Relaxed structures from a DFT study of a Ge dangling bond (backed by two Ge and one O) near the interface of GeO2 on Ge(001)

They can include metastable forms and reference structures, such as a clean host or a free molecule. Learned potentials proposed many of the starting structures, and made any amorphous part.

A reaction's end (Ge124H7O63, charge +1), relaxed in r2SCAN:
194
Lattice="11.3532 0 0 0 11.3532 0 0.4811 -0.3806 28.5721" pbc="T T T"
O 5.013 4.819 0.106
H 4.361 9.279 0.06
O 5.786 0.563 0.587
O 3.164 2.82 0.823
O 8.579 8.226 0.786
H 11.149 5.422 1.017
Ge 7.211 1.365 1.308
Ge 2.035 7.434 1.275
Ge 9.762 9.47 1.304
Ge 1.97 1.647 1.443
Ge 4.284 4.022 1.51
Ge 10.184 4.353 1.525
Ge 3.868 9.166 1.484
Ge 7.453 7.108 1.654
Ge 0.198 8.393 2.649
Ge 8.606 11.187 2.643
Ge 2.948 5.632 2.738
Ge 3.057 11.175 2.704
Ge 0.182 2.748 2.756
Ge 5.919 2.785 2.829
Ge 5.739 8.352 2.856
Ge 8.746 5.591 3.021
Ge 10.073 1.257 4.084
Ge 1.526 9.874 4.145
Ge 4.494 1.252 4.156
Ge 1.558 4.198 4.189
Ge 7.192 9.858 4.167
Ge 7.265 4.165 4.313
Ge 4.399 6.903 4.272
Ge 10.221 7.042 4.262
Ge 3.026 2.724 5.529
Ge 8.713 2.684 5.597
Ge 2.965 8.418 5.575
Ge 8.683 8.457 5.564
Ge 0.116 11.251 5.586
Ge 5.817 5.542 5.707
Ge 0.21 5.582 5.682
Ge 5.859 11.252 5.657
Ge 1.575 1.329 6.963
Ge 10.115 4.129 7.022
Ge 7.276 7.024 7.005
Ge 4.406 9.816 7.012
Ge 10.071 9.845 7.043
Ge 7.29 1.306 7.058
Ge 4.4 4.1 7.064
Ge 1.612 7.006 7.075
Ge 2.983 -0.096 8.389
Ge 0.188 2.724 8.44
Ge 8.685 5.578 8.392
Ge 0.15 8.415 8.45
Ge 5.845 8.415 8.439
Ge 8.683 -0.101 8.495
Ge 5.851 2.71 8.461
Ge 3.016 5.563 8.482
Ge 4.395 1.292 9.841
Ge 7.283 4.177 9.819
Ge 1.593 9.844 9.835
Ge 10.133 1.314 9.89
Ge 1.584 4.138 9.89
Ge 4.453 6.99 9.883
Ge 10.079 6.974 9.852
Ge 7.242 9.828 9.894
Ge 8.707 2.793 11.241
Ge 0.202 -0.129 11.295
Ge 5.775 -0.116 11.28
Ge 3.02 2.714 11.297
Ge 5.883 5.555 11.272
Ge 11.501 5.568 11.276
Ge 3.018 8.445 11.261
Ge 8.669 8.384 11.288
Ge 7.215 1.388 12.564
Ge 1.592 7.003 12.64
Ge 1.625 1.274 12.738
Ge 4.478 4.132 12.692
Ge 10.101 4.177 12.738
Ge 7.241 6.979 12.728
Ge 10.139 9.773 12.688
Ge 4.38 9.841 12.771
Ge 8.631 -0.058 13.858
Ge 3.061 5.623 14.016
Ge 5.868 2.71 14.146
Ge 11.519 2.689 14.101
Ge 5.781 8.373 14.146
Ge 8.664 5.586 14.168
Ge 0.249 8.364 14.171
Ge 2.985 -0.113 14.284
Ge 7.292 9.887 15.301
Ge 10.032 1.214 15.368
Ge 1.821 4.015 15.352
Ge 7.244 4.176 15.582
Ge 4.285 7.027 15.626
Ge 10.068 7.025 15.603
Ge 4.542 1.246 15.658
Ge 1.555 9.784 15.749
H 1.061 5.148 16.245
Ge 9.119 9.023 16.608
Ge 8.896 2.829 16.766
Ge 10.892 10.782 16.755
Ge 5.648 5.48 16.909
Ge 6.015 11.109 16.921
Ge 3.409 3.008 16.968
O 10.284 3.885 17.118
Ge 11.025 5.449 17.253
Ge 2.928 8.383 17.281
O 4.508 4.272 17.564
H 6.894 0.595 17.844
O 6.408 6.453 18.193
O 8.352 8.892 18.214
O 8.447 2.151 18.337
O 10.795 0.18 18.373
O 2.509 2.5 18.397
Ge 4.676 9.708 18.404
H 0.468 5.391 18.538
O 1.995 7.375 18.499
O 3.949 11.092 19.241
O 10.628 7.507 19.272
O 6.769 3.931 19.575
O 1.103 9.716 19.62
Ge 9.168 8.431 19.688
O 5.483 8.74 19.661
Ge 8.256 3.017 19.836
Ge 6.347 7.226 19.772
Ge 0.922 7.985 19.766
Ge 11.098 10.792 19.919
Ge 2.625 2.966 20.084
O 9.691 3.974 20.098
O 3.871 4.162 20.292
O 1.149 3.79 20.481
O 7.953 7.475 20.469
O 9.747 9.842 20.547
Ge 5.525 4.407 20.74
Ge 3.988 0.229 20.91
O 11.548 0.71 20.982
O 5.635 6.136 20.951
O 2.877 1.559 21.073
O 8.066 1.925 21.177
O 5.622 0.717 21.294
Ge 10.968 3.889 21.303
O 1.203 7.578 21.435
O 3.518 10.218 21.874
Ge 6.587 1.909 22.124
O 10.854 5.436 22.054
O 5.901 3.524 22.199
O 10.684 2.739 22.57
O 5.694 8.409 22.578
Ge 11.245 1.088 22.665
Ge 0.404 6.728 22.767
O 10.051 -0.009 23.244
Ge 4.426 9.492 23.174
O 3.407 2.842 23.607
O 10.435 7.567 23.596
O 1.295 0.98 23.698
O 7.705 6.419 23.704
O 6.994 1.512 23.75
O 1.704 6.25 23.836
Ge 6.116 7.175 23.78
O 4.67 6.14 23.949
H 3.941 3.537 24.013
O 3.217 8.624 24.087
O 5.025 10.833 24.124
Ge 3.178 6.933 24.528
Ge 2.109 2.24 24.602
Ge 9.238 6.73 24.606
O 7.924 10.34 24.622
Ge 6.561 0.085 24.654
Ge 9.522 -0.287 24.899
O 0.989 3.549 24.873
O 10.059 5.255 25.08
O 6.025 8.238 25.183
O 10.482 9.773 25.548
H 9.498 0.965 25.748
O 2.812 1.527 26.033
Ge 11.238 4.312 25.974
O 8.736 7.63 26.034
O 6.41 0.67 26.295
O 3.075 6.693 26.257
Ge 7.093 8.014 26.537
O 1.7 10.195 26.466
O 10.377 3.007 26.779
O 0.456 7.729 26.896
Ge 11.529 9.447 26.88
Ge 2.655 0.153 27.084
O 0.853 5.104 27.209
O 6.388 6.607 27.286
Ge 1.734 6.627 27.414
O 6.915 9.457 27.509
O 4.192 10.762 27.473
O 8.128 4.361 27.645
Ge 5.932 10.932 27.563
Ge 9.357 3.224 28.203
Ge 6.951 5.409 28.437
O 10.81 9.917 28.411
O 1.774 0.646 28.513
O 8.598 1.654 28.508

A reaction's end (Ge124H7O63, charge +1), relaxed in r2SCAN:
194
Lattice="11.3532 0 0 0 11.3532 0 0.4811 -0.3806 28.5721" pbc="T T T"
O 4.998 4.826 0.105
H 4.344 9.268 0.057
O 5.775 0.569 0.6
O 3.152 2.827 0.821
O 8.567 8.228 0.785
H 11.131 5.428 1.019
Ge 7.202 1.37 1.314
Ge 2.021 7.437 1.284
Ge 9.751 9.472 1.304
Ge 1.956 1.652 1.431
Ge 4.271 4.028 1.508
Ge 10.167 4.358 1.526
Ge 3.853 9.165 1.483
Ge 7.441 7.109 1.653
Ge 8.595 11.189 2.642
Ge 0.167 2.75 2.747
Ge 2.934 5.635 2.741
Ge 0.184 8.397 2.651
Ge 3.041 11.179 2.693
Ge 5.906 2.792 2.828
Ge 5.725 8.354 2.852
Ge 8.731 5.596 3.022
Ge 4.478 1.256 4.147
Ge 10.06 1.263 4.081
Ge 1.513 9.882 4.141
Ge 1.539 4.199 4.181
Ge 7.177 9.861 4.161
Ge 7.249 4.171 4.313
Ge 4.386 6.908 4.271
Ge 10.207 7.047 4.259
Ge 3.008 2.728 5.518
Ge 8.699 2.69 5.593
Ge 2.951 8.424 5.571
Ge 8.667 8.461 5.558
Ge 0.103 11.258 5.581
Ge 5.843 11.256 5.647
Ge 5.803 5.548 5.707
Ge 0.192 5.584 5.675
Ge 1.56 1.337 6.956
Ge 7.274 1.31 7.047
Ge 10.094 4.14 7.021
Ge 7.263 7.032 7.002
Ge 4.393 9.823 7.008
Ge 10.055 9.85 7.033
Ge 4.378 4.105 7.053
Ge 1.595 7.007 7.063
Ge 2.968 -0.087 8.381
Ge 0.174 2.736 8.429
Ge 5.826 2.712 8.442
Ge 8.662 5.587 8.398
Ge 5.833 8.423 8.434
Ge 11.486 8.414 8.432
Ge 8.667 -0.097 8.483
Ge 2.999 5.571 8.473
Ge 4.381 1.3 9.837
Ge 7.238 4.182 9.806
Ge 10.062 6.989 9.849
Ge 1.577 9.84 9.81
Ge 10.118 1.323 9.868
Ge 1.567 4.148 9.883
Ge 4.44 6.995 9.873
Ge 7.229 9.837 9.89
Ge 8.668 2.791 11.202
Ge 3.009 8.457 11.243
Ge 5.76 -0.108 11.279
Ge 11.54 -0.132 11.259
Ge 3.006 2.723 11.291
Ge 5.844 5.555 11.279
Ge 11.484 5.579 11.267
Ge 8.653 8.401 11.292
Ge 7.198 1.397 12.563
Ge 1.579 7.032 12.62
Ge 1.613 1.258 12.697
Ge 4.421 4.153 12.72
Ge 10.04 4.181 12.684
Ge 7.216 6.981 12.713
Ge 10.124 9.814 12.677
Ge 4.369 9.847 12.771
Ge 8.615 -0.036 13.88
Ge 11.46 2.654 13.985
Ge 5.882 2.762 14.139
Ge 2.999 5.648 14.051
Ge 8.665 5.623 14.148
Ge 5.76 8.364 14.143
Ge 11.582 8.396 14.13
Ge 2.951 -0.121 14.289
Ge 1.419 4.248 15.259
Ge 7.332 9.824 15.291
Ge 10.032 1.245 15.381
Ge 4.647 1.167 15.592
Ge 7.281 4.188 15.588
Ge 10.164 6.978 15.563
Ge 4.266 7.034 15.653
Ge 1.542 9.773 15.759
H 2.429 3.271 16.072
Ge 9.17 8.948 16.59
Ge 10.881 10.778 16.744
Ge 8.956 2.89 16.812
Ge 11.324 5.287 16.904
Ge 5.679 5.501 16.906
Ge 6.097 11.059 16.925
Ge 3.702 2.814 17.192
Ge 2.947 8.412 17.322
O 10.14 4.067 17.37
O 4.472 4.334 17.574
H 6.971 0.602 17.801
H 0.708 5.618 18.18
O 6.415 6.462 18.202
O 8.404 8.827 18.195
O 8.444 2.165 18.348
O 10.795 0.182 18.36
Ge 4.713 9.728 18.423
O 2.603 2.451 18.49
O 2.107 7.446 18.622
O 4.002 -0.227 19.253
O 10.695 7.509 19.336
O 6.729 3.893 19.585
Ge 9.21 8.403 19.689
O 5.52 8.754 19.673
O 1.109 9.767 19.68
Ge 6.374 7.231 19.784
Ge 0.964 8.029 19.835
Ge 8.249 3.023 19.853
Ge 11.073 10.815 19.923
Ge 2.617 2.953 20.186
O 9.634 4.018 20.192
O 3.869 4.144 20.368
O 1.114 3.754 20.476
O 7.978 7.467 20.477
O 9.721 9.857 20.527
Ge 5.533 4.412 20.779
Ge 3.994 0.222 20.938
O 11.473 0.763 20.974
O 5.644 6.143 20.955
O 2.843 1.516 21.134
O 8.062 1.911 21.183
O 5.61 0.75 21.327
Ge 10.951 3.91 21.335
O 1.245 7.632 21.509
O 3.544 10.184 21.867
O 10.9 5.464 22.073
Ge 6.601 1.922 22.152
O 5.936 3.547 22.242
O 10.685 2.769 22.617
O 5.713 8.397 22.593
Ge 11.217 1.107 22.672
Ge 0.432 6.752 22.807
Ge 4.444 9.479 23.184
O 10.03 0.004 23.253
O 3.389 2.852 23.591
O 10.453 7.577 23.633
O 1.276 0.976 23.694
O 7.722 6.421 23.73
O 7.009 1.514 23.775
Ge 6.134 7.174 23.805
O 1.72 6.251 23.883
H 3.926 3.536 24.01
O 4.688 6.14 23.98
O 3.238 8.624 24.11
O 5.033 10.837 24.116
Ge 2.105 2.229 24.595
Ge 9.253 6.736 24.633
Ge 3.198 6.935 24.562
O 7.925 10.338 24.647
Ge 6.565 0.084 24.668
Ge 9.522 -0.283 24.912
O 0.999 3.542 24.895
O 10.068 5.256 25.101
O 6.039 8.251 25.197
O 10.492 9.778 25.547
H 9.501 0.966 25.767
O 2.833 1.501 26.005
Ge 11.245 4.309 25.989
O 8.747 7.636 26.061
O 6.402 0.668 26.308
O 3.091 6.706 26.292
O 1.706 10.179 26.476
Ge 7.102 8.022 26.555
O 10.376 3.007 26.79
O 11.805 7.722 26.901
Ge 11.529 9.442 26.883
Ge 2.656 0.147 27.078
O 0.864 5.1 27.222
O 6.387 6.611 27.287
Ge 1.734 6.628 27.428
O 6.916 9.46 27.533
O 4.188 10.758 27.486
O 8.113 4.356 27.643
Ge 5.927 10.931 27.577
Ge 9.345 3.225 28.205
Ge 6.942 5.408 28.437
O 10.806 9.915 28.411
O 1.765 0.664 28.493
O 8.589 1.653 28.511

A reaction's end (Ge124H7O63, charge +1), relaxed in HSE06:
194
Lattice="11.3532 0 0 0 11.3532 0 0.4811 -0.3806 28.5721" pbc="T T T"
O 4.993 4.849 0.141
H 4.319 9.297 0.074
O 5.79 0.553 0.593
O 8.567 8.242 0.818
O 3.145 2.835 0.857
H 11.143 5.437 1.035
Ge 7.195 1.361 1.328
Ge 2.017 7.434 1.297
Ge 9.753 9.48 1.324
Ge 1.953 1.657 1.45
Ge 4.265 4.034 1.528
Ge 10.171 4.369 1.536
Ge 3.843 9.172 1.504
Ge 7.44 7.118 1.659
Ge 0.18 8.396 2.663
Ge 3.031 11.184 2.715
Ge 8.592 11.192 2.66
Ge 0.161 2.754 2.759
Ge 5.898 2.787 2.837
Ge 2.928 5.64 2.757
Ge 5.721 8.356 2.862
Ge 8.726 5.599 3.03
Ge 10.056 1.268 4.091
Ge 4.471 1.258 4.161
Ge 1.532 4.202 4.192
Ge 1.504 9.881 4.152
Ge 7.171 9.862 4.172
Ge 7.244 4.171 4.317
Ge 4.381 6.913 4.281
Ge 10.201 7.049 4.269
Ge 3.002 2.732 5.524
Ge 8.694 2.693 5.599
Ge 2.945 8.428 5.578
Ge 8.661 8.463 5.564
Ge 0.095 11.26 5.59
Ge 5.798 5.549 5.711
Ge 0.186 5.586 5.683
Ge 5.838 11.258 5.657
Ge 1.555 1.34 6.959
Ge 10.087 4.142 7.027
Ge 7.258 7.033 7.003
Ge 4.386 9.825 7.014
Ge 10.047 9.852 7.038
Ge 7.269 1.313 7.052
Ge 4.371 4.107 7.056
Ge 1.59 7.01 7.068
Ge 2.961 -0.083 8.383
Ge 0.169 2.737 8.43
Ge 5.82 2.714 8.443
Ge 8.656 5.591 8.4
Ge 5.829 8.424 8.434
Ge 11.478 8.417 8.434
Ge 8.66 -0.095 8.487
Ge 2.994 5.572 8.475
Ge 4.375 1.303 9.837
Ge 7.231 4.185 9.804
Ge 1.571 9.842 9.809
Ge 10.114 1.325 9.868
Ge 1.561 4.149 9.882
Ge 4.435 6.997 9.87
Ge 10.056 6.992 9.85
Ge 7.223 9.838 9.89
Ge 8.663 2.794 11.196
Ge 3.005 8.459 11.237
Ge 5.754 -0.107 11.276
Ge 11.534 -0.13 11.257
Ge 3 2.726 11.289
Ge 5.837 5.557 11.275
Ge 11.48 5.582 11.263
Ge 8.648 8.405 11.291
Ge 7.195 1.398 12.554
Ge 1.577 7.034 12.612
Ge 1.608 1.259 12.692
Ge 4.415 4.154 12.715
Ge 10.035 4.184 12.676
Ge 7.209 6.984 12.707
Ge 10.12 9.818 12.676
Ge 4.362 9.849 12.765
Ge 8.611 -0.03 13.875
Ge 11.454 2.657 13.974
Ge 2.997 5.653 14.045
Ge 5.877 2.759 14.125
Ge 8.659 5.624 14.136
Ge 5.755 8.368 14.135
Ge 11.582 8.399 14.118
Ge 2.944 -0.121 14.278
Ge 1.408 4.256 15.248
Ge 7.325 9.831 15.282
Ge 10.027 1.254 15.375
Ge 10.158 6.984 15.542
Ge 4.639 1.167 15.574
Ge 7.274 4.187 15.569
Ge 4.264 7.041 15.644
Ge 1.538 9.773 15.746
H 2.399 3.257 16.062
Ge 9.172 8.957 16.567
Ge 10.881 10.785 16.73
Ge 8.946 2.897 16.803
Ge 11.308 5.296 16.889
Ge 5.675 5.498 16.885
Ge 6.087 11.065 16.918
Ge 3.692 2.813 17.16
O 10.118 4.086 17.341
Ge 2.943 8.415 17.309
O 4.473 4.321 17.526
H 6.958 0.615 17.79
H 0.701 5.625 18.16
O 6.419 6.434 18.186
O 8.42 8.819 18.171
O 8.435 2.176 18.335
O 10.816 0.165 18.352
Ge 4.705 9.729 18.416
O 2.625 2.438 18.473
O 2.098 7.441 18.592
O 4.014 -0.243 19.274
O 10.692 7.501 19.322
O 6.744 3.896 19.592
O 5.523 8.73 19.627
Ge 9.213 8.396 19.664
O 1.105 9.738 19.661
Ge 8.254 3.02 19.846
Ge 6.378 7.218 19.754
Ge 0.961 8.007 19.813
Ge 11.088 10.797 19.911
Ge 2.632 2.947 20.161
O 9.649 3.991 20.186
O 3.885 4.132 20.332
O 7.978 7.464 20.441
O 1.123 3.726 20.45
O 9.729 9.846 20.493
Ge 5.537 4.412 20.765
Ge 4.011 0.221 20.949
O 5.645 6.139 20.924
O 11.522 0.711 20.98
O 2.883 1.532 21.125
O 8.055 1.917 21.174
O 5.619 0.75 21.343
Ge 10.97 3.887 21.318
O 1.226 7.608 21.483
O 3.563 10.197 21.892
O 10.936 5.424 22.077
Ge 6.606 1.929 22.15
O 5.933 3.545 22.221
O 10.71 2.732 22.582
O 5.705 8.385 22.6
Ge 11.264 1.085 22.666
Ge 0.434 6.737 22.794
Ge 4.459 9.479 23.201
O 10.099 -0.026 23.267
O 3.399 2.894 23.639
O 10.447 7.539 23.621
O 1.317 1.001 23.689
O 7.715 6.408 23.725
O 7.004 1.534 23.775
Ge 6.13 7.16 23.799
O 1.73 6.271 23.865
O 4.683 6.139 23.987
H 3.933 3.574 24.06
O 3.262 8.622 24.129
O 5.07 10.826 24.123
Ge 2.113 2.25 24.615
Ge 9.243 6.716 24.623
Ge 3.199 6.935 24.565
O 7.946 10.374 24.636
Ge 6.583 0.105 24.671
Ge 9.549 -0.284 24.911
O 0.981 3.532 24.919
O 10.056 5.25 25.119
O 6.049 8.23 25.187
O 10.473 9.775 25.598
H 9.541 0.981 25.744
O 2.822 1.522 26.029
Ge 11.232 4.307 26.004
O 8.732 7.62 26.039
O 6.413 0.663 26.313
O 3.074 6.692 26.288
Ge 7.098 8.011 26.547
O 1.688 10.222 26.48
O 10.365 3.016 26.813
O 0.483 7.749 26.947
Ge 11.537 9.457 26.912
Ge 2.659 0.163 27.09
O 0.844 5.115 27.224
O 6.396 6.607 27.291
Ge 1.737 6.623 27.44
O 6.893 9.449 27.512
O 4.192 10.774 27.476
Ge 5.928 10.928 27.574
O 8.096 4.338 27.684
Ge 9.34 3.223 28.227
Ge 6.936 5.412 28.447
O 10.829 9.918 28.445
O 1.784 0.666 28.512
O 8.605 1.655 28.556
